Relaxed crystal structures

PtBe2 (Fm-3m), relaxed in r2SCAN:
{"group": "Fm-3m", "cell": {"a": 5.329}, "sites": [["Pt", "4a", 0, 0, 0], ["Be", "8c", 0.25, 0.25, 0.25]]}

Li2N (Fm-3m), relaxed in r2SCAN:
{"group": "Fm-3m", "cell": {"a": 4.817}, "sites": [["Li", "8c", 0.25, 0.25, 0.25], ["N", "4a", 0, 0, 0]]}
